Relaxed crystal structures

MnFe6Ga6 (Immm), relaxed in PBEsol:
{"group": "Immm", "cell": {"a": 4.891, "b": 8.247, "c": 8.463}, "sites": [["Mn", "2a", 0, 0, 0], ["Fe", "4h", 0, 0.2525, 0.5], ["Fe", "8k", 0.25, 0.25, 0.25], ["Ga", "4g", 0, 0.311, 0], ["Ga", "4i", 0, 0, 0.3347], ["Ga", "4j", 0.5, 0, 0.1684]]}
